Relaxed point defects in Bi2SeO5 (Aem2)

Each is one defect in a periodic cell, named by the atoms that it adds and removes. Nearby atoms may have rearranged, and its site needn't be the most stable one. Unless it was free, the lattice is the bulk crystal's, which may come from another functional.

O in place of one Se atom (Bi24O61Se11, charge +1, atomic moments summing to 0.9 μB), loosely relaxed in r2SCAN+rVV10:
96
Lattice="-11.3243 0 0 0 8.1218 8.2126 0 8.1218 -8.2126" pbc="T T T"
O -11.312 8.091 -6.94
Se -4.058 9.517 -5.764
Se -7.261 6.791 -5.7
Bi -1.199 6.751 -5.683
Bi -10.019 9.487 -5.692
O -2.604 8.965 -5.089
O -8.754 7.246 -5.015
O -6.518 5.825 -4.501
O -4.748 10.516 -4.54
O -11.245 5.446 -4.378
O -0.087 10.755 -4.419
O -11.303 8.075 -4.185
O -3.406 5.526 -4.14
O -8.22 10.432 -3.965
O -9.045 4.301 -3.458
O -2.256 12.06 -3.483
O -7.615 9.56 -3.053
Bi -9.994 6.63 -2.982
Se -4.043 6.701 -3.041
Bi -4.192 12.026 -2.957
Bi -7.038 4.123 -2.926
Bi -1.205 9.457 -2.95
Bi -10.014 12.207 -2.83
Bi -1.324 4.057 -2.742
O -2.55 7.155 -2.341
O -8.535 8.904 -2.343
O -6.007 11.63 -2.279
O -4.749 2.444 -1.804
O -4.784 5.745 -1.829
O -0.095 2.651 -1.602
O -0.037 5.429 -1.629
O -11.205 10.774 -1.645
O -11.27 13.587 -1.637
O -3.553 13.607 -1.539
O -6.671 14.366 -1.543
O -7.92 2.556 -1.387
O -0.011 8.1 -1.417
O -3.333 10.632 -1.411
O -7.873 5.551 -1.257
O -8.942 12.444 -0.896
O -2.283 4.223 -0.691
Se -4.031 14.798 -0.359
Se -7.216 1.416 -0.287
Se -4.122 9.508 -0.322
Bi -6.941 12.414 -0.285
Bi -9.967 14.784 -0.258
Bi -1.231 1.299 -0.191
Bi -4.286 4.091 -0.173
Bi -1.283 6.683 -0.237
Bi -10.11 9.43 -0.161
Se -7.239 6.669 -0.114
Bi -1.283 12.202 -0.071
Bi -9.978 4.024 -0.022
O -2.456 15.074 0.221
O -8.665 0.866 0.421
O -2.714 8.941 0.433
O -8.725 7.22 0.498
O -4.846 10.532 0.828
O -6.514 2.408 0.925
O -4.75 13.846 0.854
O -11.269 2.64 1.084
O -11.219 5.442 1.121
O -6.635 5.639 1.133
O -0.083 10.748 1.062
O -11.315 13.521 1.126
O -7.908 10.668 1.168
O -3.391 2.523 1.333
O -0.02 8.126 1.319
O -7.901 13.746 1.416
O -3.46 5.552 1.514
O -2.294 11.958 1.962
O -9.063 3.836 2.081
Se -7.342 9.594 2.373
Bi -1.352 9.605 2.511
Bi -4.289 12.13 2.532
Bi -1.254 4.035 2.576
Se -4.188 6.611 2.648
Bi -10.126 6.817 2.58
Bi -7.072 3.95 2.665
Bi -9.991 12.154 2.695
O -8.87 9.18 3.038
O -2.8 7.259 3.347
O -6.666 10.631 3.565
O -4.853 5.517 3.847
O -0.169 5.493 3.817
O -11.309 10.811 3.837
O -0.051 8.143 4.055
O -3.456 10.598 4.057
O -7.882 5.444 4.292
Se -7.347 6.801 5.211
Se -4.101 9.507 5.234
Bi -1.286 6.783 5.299
Bi -10.095 9.483 5.27
O -8.911 7.275 5.729
O -2.616 9.027 5.907
O -11.293 8.123 6.76

O in place of one Se atom (Bi24O61Se11, charge +3, atomic moments summing to 0.9 μB), loosely relaxed in r2SCAN+rVV10:
96
Lattice="-11.3243 0 0 0 8.1218 8.2126 0 8.1218 -8.2126" pbc="T T T"
O -11.294 8.113 -6.973
Se -7.299 6.68 -5.798
Se -3.981 9.566 -5.784
Bi -1.21 6.793 -5.663
Bi -9.956 9.498 -5.723
O -8.806 7.153 -5.138
O -2.494 9.061 -5.134
O -6.55 5.797 -4.538
O -4.692 10.526 -4.543
O -11.281 5.465 -4.35
O -11.189 10.88 -4.301
O -3.383 5.554 -4.169
O -11.292 8.119 -4.225
O -8.402 10.596 -3.87
O -2.182 12.12 -3.481
O -9.068 4.315 -3.436
Se -4.028 6.724 -3.068
Bi -10.002 6.641 -2.993
O -7.766 9.722 -2.971
Bi -4.12 12.048 -2.988
Bi -7.049 4.157 -2.932
Bi -1.217 9.418 -2.931
Bi -10.109 12.169 -2.857
Bi -1.327 4.089 -2.739
O -2.527 7.188 -2.37
O -8.651 8.964 -2.348
O -5.96 11.685 -2.35
O -4.757 5.764 -1.858
O -4.656 2.406 -1.767
O -11.281 10.819 -1.667
O -0.101 2.67 -1.57
O -0.017 5.46 -1.611
O -11.143 13.562 -1.613
O -3.556 13.717 -1.64
O -0.026 8.144 -1.448
O -3.281 10.663 -1.41
O -6.923 14.266 -1.442
O -7.93 2.615 -1.333
O -7.908 5.562 -1.224
O -8.878 11.893 -1.157
O -2.255 4.257 -0.682
Se -4.118 9.535 -0.352
Se -4.078 14.773 -0.359
Se -7.227 1.45 -0.279
Bi -6.911 12.245 -0.341
Bi -1.27 1.339 -0.192
Bi -4.259 4.119 -0.186
Bi -1.273 6.726 -0.233
Bi -10.075 9.524 -0.194
Bi -10.012 14.933 -0.177
Se -7.242 6.671 -0.091
Bi -10.008 4.035 -0.044
Bi -1.314 12.255 -0.028
O -2.523 15.061 0.262
O -8.692 0.88 0.411
O -8.707 7.297 0.504
O -2.747 8.949 0.452
O -4.882 10.577 0.765
O -4.78 13.686 0.754
O -6.517 2.389 0.975
O -0.079 10.796 1.044
O -11.307 2.648 1.144
O 0.001 13.574 1.144
O -11.225 5.475 1.177
O -6.687 5.65 1.193
O -7.972 10.597 1.181
O -3.333 2.608 1.338
O -11.298 8.173 1.299
O -7.919 13.577 1.373
O -3.417 5.53 1.507
O -9.056 3.754 2.026
O -2.291 11.939 1.971
Se -7.335 9.579 2.405
Bi -10.041 6.908 2.543
Bi -1.343 9.619 2.495
Bi -4.291 12.117 2.546
Bi -7.088 3.921 2.639
Bi -1.161 4.073 2.572
Se -4.121 6.588 2.657
Bi -10.006 12.196 2.705
O -8.839 9.12 3.103
O -2.691 7.139 3.373
O -6.688 10.663 3.564
O -4.851 5.486 3.808
O -11.315 10.814 3.841
O -11.224 5.373 3.961
O -0.032 8.119 4.038
O -3.429 10.569 4.064
O -8.219 5.203 4.457
Bi -10.103 9.521 5.25
Se -4.052 9.475 5.248
Se -7.509 6.613 5.257
Bi -1.231 6.788 5.324
O -8.968 7.332 5.719
O -2.547 8.968 5.879
O -11.314 8.128 6.783

O in place of one Se atom (Bi24O61Se11, charge -1, atomic moments summing to 0.9 μB), loosely relaxed in r2SCAN+rVV10:
96
Lattice="-11.3243 0 0 0 8.1218 8.2126 0 8.1218 -8.2126" pbc="T T T"
O -0.01 8.171 -6.913
Se -4.128 9.448 -5.769
Se -7.345 6.773 -5.686
Bi -1.236 6.822 -5.662
Bi -10.051 9.579 -5.691
O -2.684 8.933 -5.01
O -8.752 7.367 -4.93
O -4.911 10.38 -4.585
O -6.64 5.735 -4.503
O -11.201 5.503 -4.374
O -0.07 10.826 -4.413
O -0.047 8.159 -4.182
O -3.373 5.631 -4.112
O -8.138 10.576 -4.041
O -9.032 3.883 -3.504
O -2.338 11.825 -3.523
O -7.715 9.603 -3.137
Se -4.101 6.729 -2.985
Bi -1.375 9.675 -2.983
Bi -7.042 4.039 -2.942
Bi -10.129 6.847 -2.926
Bi -1.318 4.107 -2.809
Bi -4.424 11.993 -2.842
Bi -10.002 12.233 -2.799
O -8.791 9.097 -2.48
O -2.679 7.283 -2.246
O -6.52 13.772 -1.873
O -4.866 2.297 -1.82
O -4.773 5.655 -1.828
O -0.057 2.717 -1.671
O -11.301 10.873 -1.663
O -0.142 5.521 -1.644
O -11.198 13.645 -1.611
O -5.839 10.777 -1.488
O -7.926 5.58 -1.404
O -11.299 8.198 -1.422
O -3.46 13.66 -1.435
O -7.929 2.528 -1.347
O -3.226 10.74 -1.285
O -8.9 11.786 -0.913
O -2.314 3.816 -0.803
Se -7.228 1.365 -0.285
Se -7.243 6.689 -0.272
Se -4.117 9.61 -0.292
Bi -10.024 9.668 -0.252
Se -4.032 14.821 -0.3
Bi -1.316 1.496 -0.248
Bi -4.285 4.007 -0.193
Bi -1.248 6.902 -0.179
Bi -6.91 12.066 -0.197
Bi -10.073 14.989 -0.169
Bi -1.321 12.287 -0.065
Bi -10.039 4.122 -0.029
O -2.519 15.278 0.339
O -8.681 7.232 0.435
O -8.67 0.861 0.474
O -2.648 9 0.454
O -6.47 2.343 0.897
O -6.571 5.628 0.915
O -4.706 13.854 0.937
O -4.741 10.492 1.048
O -0.076 10.832 1.041
O -11.288 2.713 1.069
O -11.23 5.538 1.1
O -0.038 13.625 1.128
O -3.394 5.607 1.235
O -0.006 8.199 1.336
O -3.409 2.518 1.404
O -7.9 10.552 1.363
O -8.096 13.793 1.462
O -9.008 3.872 1.984
O -2.271 12.052 1.996
Se -4.081 6.719 2.391
Bi -7.006 4.043 2.513
Se -7.209 9.444 2.482
Bi -1.35 9.606 2.46
Bi -10.128 6.833 2.572
Bi -4.266 12.184 2.562
Bi -1.388 4.109 2.729
Bi -9.989 12.229 2.676
O -2.615 7.184 3.136
O -8.662 8.943 3.225
O -4.806 5.68 3.516
O -6.488 10.469 3.65
O -11.27 10.813 3.796
O -0.155 5.516 3.851
O -7.905 5.55 4.04
O -0.017 8.164 4.064
O -3.413 10.683 4.151
Se -7.225 6.678 5.174
Se -4.108 9.485 5.182
Bi -10.034 9.604 5.225
Bi -1.248 6.848 5.315
O -8.684 7.174 5.889
O -2.656 8.97 5.919
O 0.001 8.195 6.779

O in place of one Se atom (Bi24O61Se11, charge -3, atomic moments summing to 0.9 μB), loosely relaxed in r2SCAN+rVV10:
96
Lattice="-11.3243 0 0 0 8.1218 8.2126 0 8.1218 -8.2126" pbc="T T T"
O -11.267 7.989 -6.949
Se -4.082 9.477 -5.834
Bi -1.191 6.68 -5.718
Se -7.232 6.721 -5.605
Bi -9.825 9.455 -5.526
O -2.612 8.953 -5.136
O -8.478 7.384 -4.665
O -8.372 10.891 -4.667
O -4.851 10.347 -4.596
O -6.464 5.624 -4.511
O -11.183 5.384 -4.439
O -0.023 10.68 -4.421
O -0.111 7.969 -4.144
O -3.346 5.582 -4.042
O -9.035 3.99 -3.477
O -2.268 11.816 -3.535
Se -4.153 6.744 -3.036
O -9.374 9.101 -2.953
Bi -1.313 9.59 -2.982
Bi -7.048 4.015 -2.91
Bi -10.13 6.716 -2.92
Bi -4.421 11.995 -2.893
Bi -1.388 3.976 -2.812
Bi -9.768 12.009 -2.75
O -2.801 7.371 -2.221
O -8.644 9.853 -2.094
O -4.894 5.746 -1.86
O -4.779 2.408 -1.783
O -6.389 14.057 -1.781
O -0.124 2.624 -1.656
O -0.223 5.449 -1.732
O -6.042 11.021 -1.692
O -11.144 13.566 -1.681
O -11.27 10.783 -1.587
O -7.879 5.532 -1.359
O -0.045 8.058 -1.375
O -3.488 13.545 -1.359
O -7.977 2.428 -1.335
O -3.279 10.632 -1.346
O -2.373 4.265 -0.799
O -8.859 12.436 -0.792
Se -7.201 6.837 -0.416
Se -4.127 9.544 -0.28
Se -3.96 14.819 -0.315
Se -7.153 1.364 -0.243
Bi -9.984 4.094 -0.176
Bi -1.397 6.655 -0.245
Bi -6.835 12.226 -0.187
Bi -9.907 14.716 -0.232
Bi -1.078 1.257 -0.089
Bi -4.337 4.144 -0.139
Bi -10.174 9.384 -0.103
Bi -1.263 12.184 -0.099
O -2.396 15.204 0.24
O -8.667 7.349 0.328
O -2.747 8.89 0.486
O -8.479 0.729 0.603
O -6.347 6.04 0.797
O -6.484 2.488 0.867
O -11.265 5.455 0.973
O -4.742 10.564 0.956
O -4.654 13.999 1.016
O -10.969 2.602 1.072
O -0.173 10.707 1.1
O -11.251 13.455 1.09
O -7.826 10.576 1.201
O -3.419 2.582 1.349
O -0.069 8.064 1.338
O -3.406 5.587 1.424
O -8.859 4.692 1.619
O -8.15 13.782 1.628
O -2.261 12.18 1.987
Bi -10.009 6.599 2.412
Se -7.252 9.484 2.398
Se -4.094 6.789 2.49
Bi -7.102 4.062 2.568
Bi -1.319 9.423 2.564
Bi -4.236 12.207 2.557
Bi -1.298 3.955 2.735
Bi -9.98 12.077 2.666
O -8.766 9.071 3.061
O -2.625 7.255 3.227
O -6.558 10.496 3.593
O -4.837 5.846 3.674
O -0.08 5.432 3.759
O -11.29 10.732 3.826
O -0.025 8.109 4.085
O -3.44 10.599 4.108
O -7.938 5.548 4.256
Se -7.181 6.794 5.195
Bi -1.164 6.71 5.297
Bi -10.068 9.49 5.252
Se -4.089 9.483 5.266
O -8.58 7.397 5.967
O -2.629 8.991 5.97
O -11.238 8.107 6.774

O in place of one Se atom (Bi24O61Se11, charge -5, atomic moments summing to 0.9 μB), loosely relaxed in r2SCAN+rVV10:
96
Lattice="-11.3243 0 0 0 8.1218 8.2126 0 8.1218 -8.2126" pbc="T T T"
O -0.025 7.971 -6.969
Bi -1.264 6.618 -5.754
Se -4.109 9.459 -5.835
Se -7.202 6.72 -5.56
Bi -9.846 9.407 -5.419
O -2.67 8.92 -5.121
O -8.484 7.372 -4.653
O -4.809 10.445 -4.641
O -8.241 10.792 -4.603
O -0.084 10.792 -4.599
O -11.167 5.383 -4.396
O -6.462 5.631 -4.437
O -0.239 7.882 -4.257
O -3.382 5.597 -4.067
O -2.255 12.064 -3.571
O -8.976 3.83 -3.515
Se -4.134 6.757 -3.031
O -9.979 9.409 -3.046
Bi -1.086 9.582 -3.001
Bi -7.017 3.966 -2.91
Bi -1.334 4.029 -2.869
Bi -10.199 6.865 -2.924
Bi -4.334 12.042 -2.894
Bi -9.584 11.635 -2.834
O -2.756 7.36 -2.26
O -4.815 2.346 -1.781
O -4.851 5.752 -1.841
O -6.429 13.746 -1.839
O -0.113 2.662 -1.723
O -0.216 5.503 -1.735
O -0.06 13.65 -1.581
O -7.872 5.536 -1.459
O -5.573 10.816 -1.485
O -11.312 10.899 -1.475
O -0.158 8.077 -1.389
O -8.287 10.688 -1.353
O -3.081 10.707 -1.385
O -3.439 13.64 -1.408
O -7.966 2.407 -1.294
O -2.36 4.193 -0.829
O -9.017 12.735 -0.685
Se -7.185 6.801 -0.478
Se -4.07 9.652 -0.4
Bi -10.022 14.73 -0.264
Se -4.068 14.8 -0.307
Se -7.15 1.326 -0.219
Bi -9.99 4.103 -0.187
Bi -4.319 4.087 -0.183
Bi -1.427 6.713 -0.222
Bi -10.117 9.426 -0.239
Bi -6.958 11.981 -0.236
Bi -1.246 12.195 -0.163
Bi -1.075 1.318 -0.121
O -8.654 7.32 0.235
O -2.592 15.331 0.34
O -2.641 8.995 0.426
O -8.449 0.687 0.641
O -6.393 5.957 0.749
O -6.47 2.449 0.889
O -10.945 2.572 0.973
O -11.285 5.441 0.955
O -4.687 10.504 0.992
O -4.721 13.84 0.952
O -0.052 10.729 1.1
O -11.271 13.457 1.133
O -3.42 2.495 1.275
O -0.105 8.038 1.309
O -3.475 5.573 1.405
O -7.944 10.524 1.462
O -8.042 13.789 1.639
O -8.904 4.602 1.663
O -2.242 12.06 2.065
Bi -10.069 6.63 2.424
Se -4.176 6.815 2.413
Bi -7.087 4.06 2.544
Se -7.161 9.391 2.482
Bi -1.334 9.494 2.453
Bi -9.965 12.116 2.64
Bi -4.234 12.117 2.552
Bi -1.382 4.052 2.653
O -2.734 7.325 3.163
O -8.521 8.775 3.284
O -4.931 5.903 3.618
O -0.166 5.505 3.678
O -6.417 10.398 3.659
O -11.241 10.734 3.785
O -11.3 8.101 4.059
O -7.965 5.539 4.2
O -3.421 10.593 4.158
Se -7.185 6.674 5.24
Bi -1.23 6.714 5.229
Bi -10.05 9.503 5.224
Se -4.093 9.444 5.26
O -8.539 7.307 6.044
O -2.658 8.946 5.998
O -11.228 8.169 6.754

Bi in place of one O atom (Bi25O59Se12, charge +1), loosely relaxed in r2SCAN+rVV10:
96
Lattice="-11.3243 0 0 0 8.1218 8.2126 0 8.1218 -8.2126" pbc="T T T"
O -11.295 8.065 -6.913
Se -7.268 6.599 -5.767
Bi -1.299 6.597 -5.737
Bi -10.095 9.38 -5.622
Se -3.742 9.308 -5.545
O -2.099 9.704 -5.498
O -8.661 7.227 -4.999
O -6.46 5.764 -4.505
O -11.271 5.446 -4.403
O -4.456 10.267 -4.344
O -7.653 10.674 -4.292
O -11.274 10.786 -4.332
O -11.268 8.115 -4.173
O -3.441 5.607 -4.083
O -9.048 4.34 -3.517
O -2.257 12.354 -3.477
Bi -7.057 4.109 -2.954
Bi -10.002 6.62 -2.994
Se -4.108 6.762 -2.996
Se -7.26 9.575 -3.022
Bi -1.184 9.464 -2.92
Bi -4.242 12.214 -2.892
Bi -1.329 4.008 -2.763
Bi -9.977 12.148 -2.759
O -8.837 9.288 -2.442
O -2.64 7.308 -2.344
O -4.866 2.393 -1.901
O -4.767 5.773 -1.753
O -6.556 10.594 -1.842
O -6.683 14.013 -1.68
O -7.994 2.501 -1.565
O -0.105 2.636 -1.602
O -0.068 5.437 -1.635
O -11.29 10.779 -1.624
O -11.279 13.537 -1.634
O -0.038 8.133 -1.436
O -3.357 10.705 -1.381
O -7.907 5.605 -1.307
O -3.445 13.702 -1.321
Se -7.196 1.086 -0.934
O -2.33 3.914 -0.699
O -9.083 12.184 -0.686
Se -7.244 6.875 -0.351
Bi -4.325 4.084 -0.266
Se -4.072 9.548 -0.299
Se -4.135 14.888 -0.257
Bi -1.251 1.352 -0.16
Bi -1.257 6.766 -0.205
Bi -10.082 9.502 -0.193
Bi -7.085 12.156 -0.152
Bi -10.051 14.825 -0.221
Bi -9.994 4.074 -0.066
Bi -1.329 12.159 -0.07
O -8.448 0.616 0.237
O -8.675 7.369 0.421
O -2.629 8.984 0.399
O -2.684 15.394 0.48
O -6.401 6.028 0.884
O -4.734 10.544 0.92
O -4.888 13.923 0.938
O -11.151 2.632 1.118
O -11.255 5.457 1.064
O -0.141 10.745 1.112
O -0.067 13.539 1.108
O -4.208 2.107 1.242
O -0.031 8.088 1.277
O -7.92 10.535 1.267
O -3.464 5.399 1.446
Bi -6.503 1.609 1.55
O -8.033 13.451 1.557
O -8.957 4.507 1.916
O -2.308 12.465 1.978
Se -4.011 6.717 2.434
Bi -6.968 4.497 2.529
Bi -10.017 6.668 2.501
Se -7.248 9.51 2.485
Bi -4.298 12.249 2.549
Bi -1.28 9.406 2.556
Bi -1.26 3.997 2.708
Bi -10.049 12.111 2.677
O -2.485 7.143 3.066
O -8.715 9.05 3.205
O -6.583 10.629 3.599
O -4.765 5.902 3.734
O -0.001 5.427 3.845
O -0.002 10.772 3.887
O -0.067 8.099 4.035
O -3.372 10.709 4.084
O -8.004 5.597 4.214
Se -4.074 9.533 5.146
Bi -1.304 6.631 5.234
Se -7.377 6.808 5.281
Bi -10.153 9.415 5.291
O -8.937 7.21 5.857
O -2.652 9.02 5.916
O -0.038 8.093 6.813

Bi in place of one O atom (Bi25O59Se12, charge +3), loosely relaxed in r2SCAN+rVV10:
96
Lattice="-11.3243 0 0 0 8.1218 8.2126 0 8.1218 -8.2126" pbc="T T T"
O -0.089 8.052 -6.888
Bi -7.36 9.713 -6.331
Se -7.083 6.649 -5.777
Se -3.972 9.509 -5.804
Bi -1.393 6.555 -5.714
Bi -10.359 9.359 -5.545
O -2.513 9.102 -5.065
O -8.346 7.508 -4.991
O -4.755 10.587 -4.721
O -6.337 5.766 -4.532
O -11.274 5.431 -4.389
O -0.168 10.743 -4.325
O -7.59 10.731 -4.198
O -0.076 8.055 -4.129
O -3.389 5.545 -4.006
O -9.003 4.433 -3.531
O -2.327 12.407 -3.505
Bi -10.01 6.616 -2.977
Se -4.044 6.753 -2.964
Bi -7.023 4.173 -2.943
Se -7.292 9.589 -2.907
Bi -4.285 12.217 -2.882
Bi -1.287 4.009 -2.817
Bi -1.312 9.374 -2.82
Bi -10.04 12.103 -2.71
O -8.905 9.398 -2.423
O -2.57 7.215 -2.231
O -4.784 2.443 -1.877
O -6.657 13.904 -1.897
O -4.831 5.834 -1.754
O -6.595 10.59 -1.725
O -7.951 2.528 -1.618
O -0.059 2.636 -1.573
O -11.303 5.393 -1.642
O -11.313 10.752 -1.581
O -0.018 13.491 -1.622
O -3.453 10.643 -1.486
O -0.013 8.062 -1.405
O -3.467 13.705 -1.362
O -7.916 5.591 -1.246
Se -7.053 1.21 -0.922
O -2.277 4.258 -0.773
O -9.096 12.35 -0.685
Bi -4.251 4.125 -0.261
Se -7.28 6.87 -0.291
Se -4.082 9.54 -0.282
Se -4.138 14.864 -0.265
Bi -1.279 1.27 -0.181
Bi -1.238 6.632 -0.199
Bi -10.114 9.447 -0.164
Bi -10.074 14.709 -0.249
Bi -10.015 3.954 -0.143
Bi -7.094 12.208 -0.118
Bi -1.353 12.11 -0.03
O -8.377 0.606 0.133
O -2.578 9.079 0.362
O -2.669 15.361 0.441
O -8.718 7.349 0.456
O -4.733 10.59 0.891
O -4.853 13.869 0.92
O -6.431 6.073 0.986
O -11.218 2.616 1.146
O -11.117 5.377 1.124
O -0.117 10.748 1.146
O -0.085 13.52 1.098
O -3.386 2.471 1.203
O -0.032 8.092 1.333
O -7.942 10.615 1.281
O -3.48 5.56 1.418
O -8.182 3.522 1.493
O -8 13.604 1.574
O -2.286 12.387 2.039
Se -4.017 6.87 2.405
Se -7.27 9.557 2.48
Bi -6.573 4.588 2.611
Bi -10.102 6.808 2.59
Bi -1.29 9.451 2.569
Bi -4.289 12.205 2.586
Bi -1.325 4.059 2.684
Bi -10.028 12.111 2.688
O -2.52 7.238 3.114
O -8.752 9.088 3.18
O -6.601 10.646 3.615
O -4.842 6.032 3.672
O -0.06 5.422 3.837
O -7.902 5.628 3.896
O -11.245 10.739 3.915
O -0.054 8.08 4.035
O -3.371 10.658 4.061
Se -7.384 6.781 5.17
Se -4.063 9.527 5.171
Bi -1.357 6.611 5.254
Bi -10.125 9.364 5.319
O -8.987 6.978 5.702
O -2.618 9.022 5.902
O -0.041 8.043 6.788

Bi in place of one O atom (Bi25O59Se12, charge +5), loosely relaxed in r2SCAN+rVV10:
96
Lattice="-11.3243 0 0 0 8.1218 8.2126 0 8.1218 -8.2126" pbc="T T T"
Bi -1.127 9.127 -5.782
Bi -1.676 6.095 -5.722
Se -7.204 6.75 -5.714
Bi -9.328 9.822 -5.741
Se -4.283 9.591 -5.589
O -8.616 7.371 -4.981
O -3.032 8.847 -4.615
O -4.834 10.816 -4.562
O -6.541 5.702 -4.523
O -0.598 10.688 -4.489
O 0 5.384 -4.427
O -7.696 10.542 -4.269
O -3.49 5.529 -4.131
O -0.226 8.132 -4.051
O -9.103 4.156 -3.485
O -2.325 12.58 -3.379
Bi -10.099 6.712 -3.029
Bi -7.11 4.11 -2.907
Bi -1.294 4.077 -2.87
Se -4.086 6.657 -2.938
Se -7.205 9.502 -2.922
Bi -9.98 12.141 -2.798
Bi -4.323 12.431 -2.793
Bi -1.353 9.348 -2.572
O -8.765 9.128 -2.365
O -2.586 7.033 -2.232
O -4.785 2.283 -1.875
O -0.029 2.686 -1.755
O -4.796 5.573 -1.812
O -6.637 10.661 -1.826
O -6.458 14.009 -1.801
O -0.074 5.431 -1.651
O -11.223 13.528 -1.668
O -11.223 10.765 -1.631
O -8.04 5.645 -1.416
O -11.281 8.068 -1.356
O -3.477 10.807 -1.397
O -3.378 13.879 -1.272
O -7.929 2.547 -1.216
O -2.249 3.774 -0.792
O -9.003 12.573 -0.834
Bi -1.417 1.522 -0.599
Bi -4.267 3.984 -0.255
Se -7.28 6.758 -0.325
Se -4.056 9.577 -0.318
Bi -9.925 14.678 -0.322
Se -7.039 1.45 -0.245
Bi -1.27 12.113 -0.181
Bi -7.011 12.314 -0.157
Se -4.175 14.954 -0.169
Bi -10.023 3.984 -0.13
Bi -1.191 6.671 -0.139
Bi -10.001 9.423 -0.142
O -2.51 9.127 0.259
O -8.699 7.325 0.431
O -8.329 0.803 0.724
O -2.788 15.477 0.673
O -6.246 2.451 0.897
O -6.591 5.74 0.859
O -4.767 10.483 0.941
O -4.923 13.864 0.921
O -11.067 2.314 0.968
O -0.151 13.642 1.011
O -11.159 5.389 1.133
O -0.09 10.771 1.093
O -3.537 5.576 1.219
O -11.255 8.09 1.317
O -7.945 10.721 1.283
O -7.966 13.745 1.414
O -3.205 2.342 1.58
O -8.829 3.728 1.911
O -2.408 12.285 1.959
Se -4.008 6.768 2.375
Se -7.267 9.562 2.39
Bi -1.217 9.444 2.526
Bi -6.811 4.185 2.552
Bi -9.999 6.75 2.557
Bi -4.495 12.115 2.553
Bi -9.982 12.125 2.683
Bi -1.523 4.373 2.822
O -2.41 6.968 2.998
O -8.753 9.067 3.075
O -4.81 5.86 3.575
O -6.584 10.57 3.594
O -11.241 10.729 3.813
O -11.296 5.416 3.901
O -11.259 8.077 4.002
O -3.482 10.688 3.994
O -7.899 5.447 4.177
Se -4.104 9.504 5.073
Se -7.262 6.728 5.17
Bi -10.005 9.425 5.229
Bi -1.255 6.729 5.298
O -2.541 9.052 5.677
O -8.755 7.19 5.884
O -11.293 8.121 6.789

Bi in place of one O atom (Bi25O59Se12, charge -1), loosely relaxed in r2SCAN+rVV10:
96
Lattice="-11.3243 0 0 0 8.1218 8.2126 0 8.1218 -8.2126" pbc="T T T"
O -11.313 8.107 -6.892
Se -7.245 6.633 -5.811
Bi -10.029 9.464 -5.703
Se -3.735 9.482 -5.67
Bi -1.241 6.798 -5.644
O -8.692 7.219 -5.096
O -2.115 9.284 -5.137
O -6.453 5.827 -4.526
O -11.241 5.499 -4.393
O -4.492 10.396 -4.43
O -11.225 10.823 -4.323
O -3.436 5.567 -4.17
O -11.19 8.143 -4.182
O -7.948 10.889 -3.908
O -8.954 4.451 -3.615
O -2.24 12.269 -3.436
Bi -6.991 4.166 -2.966
Bi -9.918 6.633 -2.99
Se -4.031 6.733 -3.044
Se -7.223 9.593 -3.029
Bi -1.129 9.468 -2.915
Bi -4.233 12.191 -2.914
Bi -1.309 4.069 -2.817
Bi -9.98 12.242 -2.759
O -2.506 7.203 -2.445
O -8.609 8.956 -2.274
O -4.937 2.347 -1.85
O -4.687 5.768 -1.801
O -6.425 10.449 -1.773
O -6.762 13.881 -1.762
O -0.128 2.627 -1.663
O -8.116 2.727 -1.669
O -0.014 5.411 -1.63
O -11.182 10.779 -1.648
O -0.021 13.542 -1.588
O -11.267 8.118 -1.432
O -3.398 10.678 -1.376
O -7.901 5.629 -1.303
O -3.41 13.716 -1.292
Se -7.656 1.228 -0.889
O -2.327 3.755 -0.81
O -9.025 11.94 -0.712
Se -7.169 6.795 -0.261
Se -4.078 9.488 -0.321
O -9.258 0.989 -0.236
Bi -1.385 1.489 -0.228
Bi -4.309 3.977 -0.167
Bi -1.199 6.811 -0.207
Bi -9.983 9.557 -0.219
Bi -7.04 12.094 -0.16
Bi -10.185 14.918 -0.207
Se -4.156 14.869 -0.224
Bi -10.005 4.051 -0.054
Bi -1.336 12.152 -0.052
O -2.613 8.975 0.38
O -8.562 7.336 0.543
O -2.762 15.454 0.554
O -6.382 5.799 0.902
O -4.801 10.43 0.906
O -4.856 13.832 0.949
O -11.254 2.683 1.133
O -11.262 5.467 1.075
O -0.06 10.765 1.078
O -0.168 13.583 1.13
O -0.029 8.112 1.284
Bi -6.49 1.61 1.374
O -3.265 2.566 1.39
O -3.359 5.491 1.373
O -7.903 10.553 1.369
O -7.971 13.483 1.47
O -9.012 4.455 1.96
O -2.312 12.099 1.983
Se -4.034 6.71 2.401
Bi -10.025 6.682 2.507
Se -7.219 9.484 2.541
Bi -1.28 9.49 2.516
Bi -4.288 12.144 2.547
Bi -7.016 4.287 2.583
Bi -10.037 12.194 2.649
Bi -1.249 4.02 2.718
O -2.579 7.259 3.09
O -8.658 9.003 3.289
O -4.733 5.798 3.669
O -6.526 10.585 3.663
O -0.043 5.475 3.845
O -11.266 10.814 3.858
O -7.942 5.824 4.021
O -0.152 8.138 4.043
O -3.385 10.665 4.172
Se -4.152 9.497 5.198
Bi -1.362 6.671 5.253
Se -7.437 6.828 5.303
Bi -10.206 9.377 5.312
O -9.046 7.042 5.845
O -2.768 8.921 6.008
O -0.193 8.044 6.771
